Relaxed structures from a DFT study of Si at the coincidence interface of Mo(110) with Ta-terminated WC-type TaN(0001)

They can include metastable forms and reference structures, such as a clean host or a free molecule. Learned potentials proposed many of the starting structures, and made any amorphous part.

A slab (Mo90N42SiTa56), relaxed in r2SCAN with the first 43 atoms held:
189
Lattice="0 7.7175 0 -13.6428 0 0 0 0 35.09" pbc="T T F"
N -2.921 0.584 13.675
N -5.828 1.098 13.682
N -8.746 1.564 13.696
N -11.68 2.104 13.707
N -0.978 2.755 13.675
N -3.889 3.339 13.678
N -6.8 3.826 13.684
N -9.723 4.302 13.704
N -12.662 4.89 13.697
N -1.952 5.534 13.675
N -4.857 6.083 13.681
N -7.773 6.551 13.688
N -10.701 7.053 13.709
N 0 7.683 13.682
Ta -1.297 1.133 15.141
Ta -12.984 3.204 15.148
Ta -2.275 3.939 15.149
Ta -0.32 6.031 15.143
Ta -11.999 0.39 15.154
Ta -4.219 1.757 15.163
Ta -7.124 2.152 15.162
Ta -10.029 2.562 15.171
Ta -5.192 4.478 15.163
Ta -8.088 4.849 15.164
Ta -11.01 5.319 15.166
Ta -3.247 6.723 15.158
Ta -6.16 7.177 15.162
Ta -9.056 7.554 15.168
Mo -5.319 0.777 17.499
Mo -13.533 0.854 17.535
Mo -8.064 0.914 17.482
Mo -10.793 0.975 17.549
Mo -6.231 3.389 17.485
Mo -0.805 3.413 17.541
Mo -8.98 3.528 17.492
Mo -4.416 5.9 17.528
Mo -7.147 6.01 17.481
Mo -9.89 6.125 17.516
Mo -2.626 0.784 17.587
Mo -3.522 3.332 17.566
Mo -11.696 3.512 17.573
Mo -12.614 6.034 17.56
Mo -1.721 5.962 17.573
Si -9.435 5.963 4.581
Ta -12.02 0.527 6.511
Ta -1.287 1.073 6.502
Ta -4.203 1.624 6.502
Ta -7.124 2.176 6.511
Ta -10.05 2.712 6.512
Ta -12.999 3.271 6.51
Ta -2.259 3.829 6.5
Ta -5.167 4.364 6.504
Ta -8.071 4.894 6.488
Ta -11.087 5.462 6.49
Ta -0.328 6.026 6.508
Ta -3.234 6.59 6.5
Ta -6.131 7.139 6.505
Ta -9.082 7.711 6.484
N -2.91 0.525 7.971
N -5.829 1.068 7.969
N -8.758 1.626 7.966
N -11.685 2.161 7.97
N -0.963 2.726 7.974
N -3.884 3.281 7.971
N -6.79 3.81 7.972
N -9.735 4.364 7.958
N -12.678 4.918 7.973
N -1.937 5.485 7.97
N -4.854 6.037 7.969
N -7.777 6.578 7.955
N -10.713 7.126 7.961
N -13.634 7.688 7.97
Ta -12.009 0.505 9.385
Ta -1.29 1.071 9.381
Ta -4.21 1.625 9.381
Ta -7.134 2.164 9.385
Ta -10.06 2.709 9.386
Ta -12.984 3.265 9.386
Ta -2.264 3.829 9.379
Ta -5.184 4.379 9.381
Ta -8.108 4.919 9.376
Ta -11.034 5.465 9.379
Ta -0.317 6.028 9.383
Ta -3.237 6.587 9.379
Ta -6.16 7.131 9.38
Ta -9.084 7.67 9.378
N -2.913 0.533 10.821
N -5.834 1.073 10.822
N -8.758 1.601 10.828
N -11.682 2.153 10.83
N -0.964 2.729 10.822
N -3.887 3.29 10.821
N -6.809 3.823 10.822
N -9.733 4.357 10.827
N -12.657 4.917 10.826
N -1.939 5.491 10.821
N -4.861 6.042 10.822
N -7.785 6.57 10.823
N -10.706 7.109 10.828
N -13.632 7.681 10.824
Ta -12.008 0.488 12.272
Ta -1.292 1.083 12.264
Ta -4.215 1.648 12.267
Ta -7.134 2.165 12.27
Ta -10.059 2.683 12.277
Ta -12.984 3.258 12.271
Ta -2.267 3.85 12.264
Ta -5.188 4.398 12.268
Ta -8.109 4.907 12.27
Ta -11.034 5.441 12.274
Ta -0.317 6.03 12.267
Ta -3.241 6.611 12.265
Ta -6.161 7.142 12.268
Ta -9.084 7.651 12.273
Mo -4.437 2.126 19.747
Mo -9.879 2.174 19.735
Mo -7.158 2.153 19.709
Mo -10.792 4.747 19.747
Mo -8.065 4.736 19.712
Mo -5.345 4.705 19.73
Mo -8.971 7.316 19.721
Mo -6.251 7.286 19.715
Mo -1.696 2.13 19.784
Mo -12.621 2.165 19.781
Mo -13.529 4.726 19.797
Mo -2.609 4.696 19.769
Mo -11.708 7.318 19.761
Mo -3.524 7.268 19.759
Mo -0.79 7.286 19.798
Mo -13.523 0.863 21.992
Mo -10.792 0.871 21.975
Mo -8.07 0.868 21.955
Mo -5.348 0.855 21.962
Mo -2.621 0.858 21.989
Mo -11.699 3.44 21.983
Mo -8.977 3.444 21.96
Mo -6.257 3.431 21.956
Mo -3.53 3.426 21.981
Mo -0.796 3.435 21.993
Mo -12.609 6.009 21.989
Mo -9.885 6.018 21.967
Mo -7.164 6.009 21.954
Mo -4.439 5.997 21.971
Mo -1.711 6.006 21.993
Mo -12.615 2.149 24.214
Mo -9.885 2.149 24.204
Mo -1.705 2.149 24.215
Mo -7.161 2.151 24.198
Mo -4.437 2.151 24.204
Mo -13.526 4.721 24.215
Mo -10.795 4.722 24.209
Mo -8.068 4.723 24.198
Mo -5.346 4.723 24.201
Mo -2.616 4.722 24.213
Mo -11.705 7.294 24.213
Mo -8.976 7.295 24.199
Mo -6.254 7.296 24.199
Mo -3.527 7.295 24.209
Mo -0.794 7.294 24.215
Mo -10.794 0.862 26.448
Mo -8.07 0.862 26.441
Mo -5.346 0.861 26.443
Mo -2.619 0.862 26.45
Mo -8.978 3.435 26.443
Mo -6.254 3.434 26.441
Mo -3.529 3.434 26.448
Mo -9.886 6.007 26.445
Mo -7.162 6.007 26.44
Mo -4.438 6.007 26.445
Mo -13.527 0.862 26.453
Mo -11.705 3.434 26.45
Mo -0.796 3.434 26.453
Mo -12.616 6.007 26.452
Mo -1.708 6.007 26.451
Mo -12.618 2.145 28.575
Mo -9.887 2.144 28.573
Mo -7.162 2.148 28.57
Mo -4.435 2.153 28.574
Mo -1.706 2.152 28.575
Mo -13.528 4.72 28.575
Mo -10.796 4.716 28.574
Mo -8.07 4.718 28.571
Mo -5.344 4.725 28.572
Mo -2.615 4.725 28.575
Mo -11.707 7.289 28.574
Mo -8.978 7.289 28.572
Mo -6.253 7.295 28.571
Mo -3.526 7.298 28.574
Mo -0.796 7.295 28.575

A slab (Mo90N42SiTa56), relaxed in r2SCAN with the first 43 atoms held:
189
Lattice="0 7.7175 0 -13.6428 0 0 0 0 35.09" pbc="T T F"
N -2.921 0.584 13.675
N -5.828 1.098 13.682
N -8.746 1.564 13.696
N -11.68 2.104 13.707
N -0.978 2.755 13.675
N -3.889 3.339 13.678
N -6.8 3.826 13.684
N -9.723 4.302 13.704
N -12.662 4.89 13.697
N -1.952 5.534 13.675
N -4.857 6.083 13.681
N -7.773 6.551 13.688
N -10.701 7.053 13.709
N 0 7.683 13.682
Ta -1.297 1.133 15.141
Ta -12.984 3.204 15.148
Ta -2.275 3.939 15.149
Ta -0.32 6.031 15.143
Ta -11.999 0.39 15.154
Ta -4.219 1.757 15.163
Ta -7.124 2.152 15.162
Ta -10.029 2.562 15.171
Ta -5.192 4.478 15.163
Ta -8.088 4.849 15.164
Ta -11.01 5.319 15.166
Ta -3.247 6.723 15.158
Ta -6.16 7.177 15.162
Ta -9.056 7.554 15.168
Mo -5.319 0.777 17.499
Mo -13.533 0.854 17.535
Mo -8.064 0.914 17.482
Mo -10.793 0.975 17.549
Mo -6.231 3.389 17.485
Mo -0.805 3.413 17.541
Mo -8.98 3.528 17.492
Mo -4.416 5.9 17.528
Mo -7.147 6.01 17.481
Mo -9.89 6.125 17.516
Mo -2.626 0.784 17.587
Mo -3.522 3.332 17.566
Mo -11.696 3.512 17.573
Mo -12.614 6.034 17.56
Mo -1.721 5.962 17.573
Si -13.619 0.002 4.582
Ta -11.965 0.509 6.488
Ta -1.316 1.079 6.486
Ta -4.228 1.637 6.507
Ta -7.131 2.185 6.507
Ta -10.04 2.732 6.514
Ta -12.989 3.229 6.497
Ta -2.28 3.823 6.515
Ta -5.181 4.394 6.504
Ta -8.112 4.935 6.505
Ta -11.046 5.47 6.499
Ta -0.311 5.987 6.474
Ta -3.229 6.59 6.495
Ta -6.15 7.14 6.502
Ta -9.061 7.689 6.51
N -13.63 7.673 7.948
N -2.927 0.521 7.977
N -5.836 1.077 7.974
N -8.752 1.619 7.978
N -11.675 2.169 7.981
N -0.964 2.727 7.981
N -3.892 3.283 7.976
N -6.81 3.832 7.973
N -9.734 4.373 7.972
N -12.649 4.903 7.969
N -1.95 5.474 7.976
N -4.856 6.04 7.966
N -7.78 6.584 7.975
N -10.692 7.117 7.981
Ta -12.005 0.503 9.376
Ta -1.289 1.066 9.372
Ta -4.216 1.627 9.382
Ta -7.137 2.17 9.384
Ta -10.058 2.709 9.388
Ta -12.981 3.263 9.381
Ta -2.265 3.828 9.384
Ta -5.19 4.383 9.381
Ta -8.11 4.922 9.384
Ta -11.032 5.463 9.382
Ta -0.313 6.023 9.369
Ta -3.239 6.587 9.376
Ta -6.162 7.135 9.381
Ta -9.083 7.673 9.387
N -2.914 0.534 10.82
N -5.836 1.075 10.825
N -8.757 1.603 10.834
N -11.682 2.151 10.83
N -0.964 2.726 10.822
N -3.89 3.291 10.824
N -6.809 3.824 10.827
N -9.733 4.356 10.833
N -12.658 4.915 10.825
N -1.938 5.492 10.82
N -4.861 6.044 10.822
N -7.782 6.571 10.83
N -10.707 7.11 10.832
N -13.632 7.678 10.817
Ta -12.009 0.487 12.269
Ta -1.292 1.083 12.259
Ta -4.214 1.649 12.267
Ta -7.134 2.166 12.271
Ta -10.06 2.683 12.277
Ta -12.984 3.258 12.268
Ta -2.267 3.85 12.263
Ta -5.188 4.398 12.268
Ta -8.109 4.907 12.273
Ta -11.035 5.44 12.275
Ta -0.317 6.03 12.262
Ta -3.241 6.611 12.264
Ta -6.16 7.142 12.269
Ta -9.084 7.651 12.276
Mo -4.436 2.126 19.746
Mo -9.879 2.173 19.734
Mo -7.158 2.153 19.708
Mo -10.792 4.747 19.747
Mo -8.064 4.736 19.711
Mo -5.345 4.705 19.73
Mo -8.971 7.315 19.721
Mo -6.251 7.286 19.715
Mo -1.696 2.129 19.784
Mo -12.621 2.165 19.781
Mo -13.529 4.726 19.797
Mo -2.608 4.696 19.769
Mo -11.708 7.318 19.761
Mo -3.524 7.267 19.759
Mo -0.79 7.286 19.798
Mo -13.523 0.863 21.991
Mo -10.791 0.871 21.975
Mo -8.07 0.867 21.955
Mo -5.348 0.854 21.962
Mo -2.621 0.857 21.989
Mo -11.699 3.44 21.983
Mo -8.977 3.443 21.959
Mo -6.257 3.431 21.956
Mo -3.53 3.425 21.981
Mo -0.796 3.435 21.993
Mo -12.609 6.009 21.989
Mo -9.884 6.018 21.966
Mo -7.164 6.009 21.953
Mo -4.439 5.997 21.971
Mo -1.71 6.006 21.993
Mo -12.615 2.148 24.213
Mo -9.885 2.149 24.203
Mo -7.161 2.15 24.198
Mo -1.705 2.148 24.215
Mo -4.437 2.15 24.204
Mo -13.526 4.721 24.214
Mo -10.795 4.721 24.209
Mo -8.068 4.722 24.198
Mo -5.346 4.723 24.2
Mo -2.616 4.721 24.213
Mo -11.705 7.294 24.212
Mo -8.976 7.294 24.199
Mo -6.254 7.295 24.199
Mo -3.527 7.294 24.209
Mo -0.793 7.293 24.215
Mo -10.794 0.861 26.447
Mo -8.07 0.862 26.441
Mo -5.346 0.86 26.443
Mo -2.619 0.862 26.449
Mo -11.704 3.433 26.45
Mo -8.978 3.434 26.442
Mo -6.254 3.433 26.441
Mo -3.529 3.434 26.447
Mo -9.886 6.006 26.445
Mo -7.162 6.006 26.44
Mo -4.438 6.006 26.445
Mo -13.527 0.861 26.452
Mo -0.796 3.434 26.452
Mo -12.616 6.006 26.452
Mo -1.708 6.006 26.451
Mo -12.618 2.145 28.574
Mo -9.886 2.143 28.572
Mo -7.161 2.147 28.57
Mo -4.435 2.152 28.573
Mo -1.706 2.151 28.574
Mo -13.528 4.719 28.575
Mo -10.796 4.715 28.573
Mo -8.07 4.717 28.57
Mo -5.344 4.724 28.571
Mo -2.615 4.724 28.574
Mo -11.707 7.288 28.573
Mo -8.978 7.289 28.571
Mo -6.253 7.295 28.57
Mo -3.525 7.297 28.574
Mo -0.796 7.294 28.575

A slab (Mo89N42SiTa56), relaxed in r2SCAN with the first 43 atoms held:
188
Lattice="0 7.7175 0 -13.6428 0 0 0 0 35.09" pbc="T T F"
N -2.921 0.584 13.675
N -5.828 1.098 13.682
N -8.746 1.564 13.696
N -11.68 2.104 13.707
N -0.978 2.755 13.675
N -3.889 3.339 13.678
N -6.8 3.826 13.684
N -9.723 4.302 13.704
N -12.662 4.89 13.697
N -1.952 5.534 13.675
N -4.857 6.083 13.681
N -7.773 6.551 13.688
N -10.701 7.053 13.709
N 0 7.683 13.682
Ta -1.297 1.133 15.141
Ta -12.984 3.204 15.148
Ta -2.275 3.939 15.149
Ta -0.32 6.031 15.143
Ta -11.999 0.39 15.154
Ta -4.219 1.757 15.163
Ta -7.124 2.152 15.162
Ta -10.029 2.562 15.171
Ta -5.192 4.478 15.163
Ta -8.088 4.849 15.164
Ta -11.01 5.319 15.166
Ta -3.247 6.723 15.158
Ta -6.16 7.177 15.162
Ta -9.056 7.554 15.168
Mo -5.319 0.777 17.499
Mo -13.533 0.854 17.535
Mo -8.064 0.914 17.482
Mo -10.793 0.975 17.549
Mo -6.231 3.389 17.485
Mo -0.805 3.413 17.541
Mo -8.98 3.528 17.492
Mo -4.416 5.9 17.528
Mo -7.147 6.01 17.481
Mo -9.89 6.125 17.516
Mo -2.626 0.784 17.587
Mo -3.522 3.332 17.566
Mo -11.696 3.512 17.573
Mo -12.614 6.034 17.56
Mo -1.721 5.962 17.573
Ta -12.003 0.514 6.506
Ta -1.284 1.071 6.501
Ta -4.21 1.624 6.5
Ta -7.134 2.17 6.505
Ta -10.056 2.718 6.508
Ta -12.978 3.272 6.505
Ta -2.26 3.829 6.5
Ta -5.185 4.379 6.502
Ta -8.108 4.925 6.506
Ta -11.029 5.474 6.507
Ta -0.309 6.03 6.503
Ta -3.235 6.586 6.5
Ta -6.16 7.134 6.503
Ta -9.082 7.68 6.507
N -2.911 0.523 7.968
N -5.835 1.071 7.971
N -8.758 1.614 7.976
N -11.68 2.165 7.975
N -0.961 2.725 7.97
N -3.886 3.28 7.968
N -6.809 3.824 7.972
N -9.732 4.368 7.977
N -12.655 4.924 7.974
N -1.936 5.484 7.968
N -4.86 6.035 7.969
N -7.784 6.577 7.974
N -10.706 7.125 7.976
N -13.629 7.683 7.971
Ta -12.007 0.506 9.383
Ta -1.288 1.07 9.376
Ta -4.213 1.625 9.377
Ta -7.136 2.166 9.381
Ta -10.059 2.708 9.386
Ta -12.982 3.266 9.381
Ta -2.263 3.829 9.376
Ta -5.187 4.379 9.378
Ta -8.111 4.918 9.383
Ta -11.033 5.465 9.385
Ta -0.314 6.027 9.379
Ta -3.238 6.587 9.376
Ta -6.162 7.132 9.379
Ta -9.085 7.671 9.385
N -2.913 0.534 10.819
N -5.835 1.074 10.823
N -8.758 1.602 10.832
N -11.682 2.153 10.831
N -0.964 2.729 10.821
N -3.887 3.29 10.819
N -6.809 3.822 10.825
N -9.733 4.354 10.833
N -12.657 4.916 10.827
N -1.939 5.491 10.819
N -4.861 6.042 10.821
N -7.783 6.57 10.829
N -10.707 7.11 10.833
N -13.632 7.681 10.823
Ta -12.009 0.488 12.272
Ta -1.292 1.083 12.262
Ta -4.215 1.648 12.265
Ta -7.134 2.166 12.27
Ta -10.059 2.683 12.277
Ta -12.984 3.258 12.269
Ta -2.267 3.85 12.262
Ta -5.188 4.398 12.267
Ta -8.109 4.907 12.272
Ta -11.034 5.44 12.276
Ta -0.317 6.03 12.265
Ta -3.241 6.611 12.264
Ta -6.16 7.142 12.268
Ta -9.084 7.651 12.275
Mo -4.439 2.129 19.744
Mo -9.878 2.173 19.737
Mo -7.157 2.154 19.71
Mo -10.79 4.749 19.747
Mo -8.065 4.737 19.715
Mo -5.343 4.708 19.733
Mo -8.968 7.316 19.718
Mo -6.251 7.288 19.716
Mo -1.695 2.131 19.785
Mo -12.621 2.168 19.778
Mo -13.528 4.728 19.797
Mo -2.609 4.697 19.77
Mo -11.707 7.32 19.763
Mo -3.523 7.271 19.761
Mo -0.788 7.286 19.794
Mo -13.522 0.865 21.994
Mo -10.783 0.877 21.968
Mo -8.068 0.87 21.958
Mo -5.348 0.858 21.965
Mo -2.627 0.857 21.982
Mo -11.695 3.442 21.982
Mo -8.971 3.447 21.96
Mo -6.255 3.434 21.959
Mo -3.528 3.428 21.984
Mo -0.795 3.437 21.991
Mo -12.607 6.012 21.988
Mo -9.882 6.021 21.97
Mo -7.162 6.012 21.957
Mo -4.442 5.999 21.971
Mo -1.711 6.01 21.991
Mo -12.609 2.146 24.205
Mo -9.891 2.152 24.215
Mo -7.157 2.155 24.203
Mo -4.433 2.158 24.209
Mo -1.702 2.156 24.211
Mo -13.523 4.725 24.193
Mo -10.789 4.723 24.202
Mo -8.066 4.726 24.203
Mo -5.343 4.729 24.206
Mo -2.617 4.729 24.207
Mo -11.703 7.296 24.209
Mo -8.975 7.297 24.204
Mo -6.252 7.3 24.204
Mo -3.516 7.301 24.22
Mo -0.795 7.305 24.206
Mo -13.524 0.867 26.449
Mo -8.07 0.867 26.445
Mo -5.339 0.867 26.448
Mo -8.978 3.436 26.444
Mo -3.523 3.444 26.449
Mo -0.797 3.43 26.41
Mo -12.608 6.022 26.409
Mo -9.885 6.009 26.446
Mo -4.431 6.017 26.446
Mo -10.801 0.856 26.452
Mo -2.605 0.878 26.454
Mo -6.251 3.443 26.452
Mo -11.731 3.452 26.454
Mo -7.159 6.009 26.45
Mo -1.675 6 26.455
Mo -10.811 4.687 28.547
Mo -2.595 4.767 28.548
Mo -9.9 2.108 28.567
Mo -12.601 2.165 28.556
Mo -7.164 2.162 28.569
Mo -4.413 2.167 28.577
Mo -1.654 2.204 28.576
Si -13.524 4.727 28.591
Mo -8.08 4.72 28.576
Mo -5.326 4.736 28.577
Mo -11.75 7.25 28.575
Mo -8.992 7.287 28.576
Mo -6.244 7.293 28.569
Mo -3.505 7.347 28.569
Mo -0.805 7.289 28.558

A slab (Mo89N42SiTa56), relaxed in r2SCAN with the first 43 atoms held:
188
Lattice="0 7.7175 0 -13.6428 0 0 0 0 35.09" pbc="T T F"
N -2.921 0.584 13.675
N -5.828 1.098 13.682
N -8.746 1.564 13.696
N -11.68 2.104 13.707
N -0.978 2.755 13.675
N -3.889 3.339 13.678
N -6.8 3.826 13.684
N -9.723 4.302 13.704
N -12.662 4.89 13.697
N -1.952 5.534 13.675
N -4.857 6.083 13.681
N -7.773 6.551 13.688
N -10.701 7.053 13.709
N 0 7.683 13.682
Ta -1.297 1.133 15.141
Ta -12.984 3.204 15.148
Ta -2.275 3.939 15.149
Ta -0.32 6.031 15.143
Ta -11.999 0.39 15.154
Ta -4.219 1.757 15.163
Ta -7.124 2.152 15.162
Ta -10.029 2.562 15.171
Ta -5.192 4.478 15.163
Ta -8.088 4.849 15.164
Ta -11.01 5.319 15.166
Ta -3.247 6.723 15.158
Ta -6.16 7.177 15.162
Ta -9.056 7.554 15.168
Mo -5.319 0.777 17.499
Mo -13.533 0.854 17.535
Mo -8.064 0.914 17.482
Mo -10.793 0.975 17.549
Mo -6.231 3.389 17.485
Mo -0.805 3.413 17.541
Mo -8.98 3.528 17.492
Mo -4.416 5.9 17.528
Mo -7.147 6.01 17.481
Mo -9.89 6.125 17.516
Mo -2.626 0.784 17.587
Mo -3.522 3.332 17.566
Mo -11.696 3.512 17.573
Mo -12.614 6.034 17.56
Mo -1.721 5.962 17.573
Si -12.351 6.513 4.58
Ta -12.005 0.546 6.483
Ta -1.301 1.084 6.507
Ta -4.212 1.626 6.501
Ta -7.127 2.171 6.505
Ta -10.046 2.724 6.514
Ta -12.972 3.267 6.509
Ta -2.282 3.827 6.506
Ta -5.184 4.379 6.501
Ta -8.09 4.911 6.508
Ta -10.992 5.444 6.489
Ta -0.367 6.018 6.485
Ta -3.254 6.58 6.505
Ta -6.158 7.139 6.503
Ta -9.054 7.686 6.509
N -2.916 0.528 7.967
N -5.834 1.072 7.974
N -8.753 1.611 7.975
N -11.681 2.178 7.965
N -0.965 2.721 7.965
N -3.888 3.28 7.973
N -6.807 3.826 7.975
N -9.713 4.354 7.976
N -12.658 4.919 7.955
N -1.96 5.477 7.968
N -4.861 6.036 7.971
N -7.778 6.58 7.974
N -10.7 7.126 7.957
N -13.636 7.685 7.956
Ta -12.007 0.505 9.376
Ta -1.29 1.069 9.379
Ta -4.215 1.626 9.381
Ta -7.134 2.165 9.385
Ta -10.057 2.706 9.389
Ta -12.983 3.267 9.382
Ta -2.266 3.828 9.381
Ta -5.188 4.379 9.382
Ta -8.107 4.918 9.386
Ta -11.031 5.466 9.378
Ta -0.315 6.027 9.373
Ta -3.241 6.588 9.38
Ta -6.161 7.132 9.383
Ta -9.083 7.67 9.385
N -2.914 0.534 10.82
N -5.835 1.074 10.825
N -8.758 1.601 10.831
N -11.683 2.152 10.827
N -0.964 2.728 10.82
N -3.888 3.29 10.821
N -6.808 3.822 10.827
N -9.733 4.355 10.83
N -12.657 4.918 10.821
N -1.939 5.492 10.818
N -4.861 6.042 10.822
N -7.783 6.57 10.829
N -10.709 7.11 10.827
N -13.631 7.68 10.818
Ta -12.009 0.488 12.27
Ta -1.292 1.083 12.262
Ta -4.215 1.649 12.267
Ta -7.134 2.166 12.272
Ta -10.06 2.683 12.278
Ta -12.984 3.258 12.268
Ta -2.267 3.85 12.263
Ta -5.187 4.398 12.269
Ta -8.109 4.907 12.274
Ta -11.035 5.441 12.274
Ta -0.317 6.03 12.263
Ta -3.241 6.611 12.265
Ta -6.161 7.142 12.27
Ta -9.084 7.651 12.275
Mo -4.438 2.126 19.744
Mo -9.882 2.171 19.737
Mo -7.16 2.153 19.707
Mo -10.794 4.746 19.748
Mo -8.068 4.735 19.712
Mo -5.344 4.705 19.73
Mo -8.972 7.314 19.719
Mo -6.251 7.285 19.713
Mo -1.696 2.128 19.786
Mo -12.625 2.164 19.78
Mo -13.53 4.725 19.798
Mo -2.609 4.695 19.77
Mo -11.711 7.317 19.763
Mo -3.522 7.268 19.761
Mo -0.788 7.284 19.797
Mo -13.525 0.861 21.998
Mo -10.793 0.871 21.969
Mo -8.072 0.865 21.95
Mo -5.351 0.853 21.957
Mo -2.624 0.853 21.983
Mo -11.704 3.441 21.982
Mo -8.979 3.442 21.959
Mo -6.258 3.43 21.953
Mo -3.527 3.42 21.982
Mo -0.797 3.434 21.997
Mo -12.613 6.006 21.993
Mo -9.891 6.02 21.968
Mo -7.167 6.007 21.951
Mo -4.441 5.994 21.97
Mo -1.709 6.002 21.991
Mo -12.615 2.145 24.214
Mo -9.893 2.144 24.194
Mo -7.163 2.148 24.189
Mo -4.439 2.148 24.202
Mo -1.7 2.157 24.225
Mo -13.528 4.718 24.223
Mo -10.796 4.718 24.208
Mo -8.071 4.72 24.19
Mo -5.348 4.72 24.193
Mo -2.62 4.72 24.212
Mo -11.715 7.28 24.222
Mo -8.98 7.292 24.197
Mo -6.257 7.292 24.19
Mo -3.525 7.294 24.201
Mo -0.8 7.292 24.215
Mo -13.53 0.858 26.449
Mo -10.801 0.853 26.439
Mo -8.071 0.862 26.43
Mo -5.352 0.855 26.432
Mo -2.619 0.864 26.441
Mo -8.981 3.424 26.42
Mo -6.259 3.436 26.439
Mo -3.53 3.433 26.448
Mo -9.89 6.001 26.446
Mo -7.164 5.999 26.438
Mo -4.442 6.011 26.422
Mo -11.728 3.448 26.45
Mo -0.794 3.432 26.458
Mo -12.624 6.003 26.458
Mo -1.691 5.987 26.452
Mo -12.598 2.113 28.534
Mo -1.708 2.086 28.532
Mo -10.723 4.708 28.543
Mo -2.697 4.727 28.544
Mo -11.711 7.348 28.532
Mo -0.824 7.32 28.537
Mo -4.452 2.115 28.557
Mo -9.892 2.153 28.56
Mo -7.173 2.178 28.559
Mo -8.11 4.723 28.569
Mo -5.312 4.712 28.568
Mo -8.969 7.32 28.556
Mo -6.25 7.258 28.559
Mo -3.527 7.281 28.561
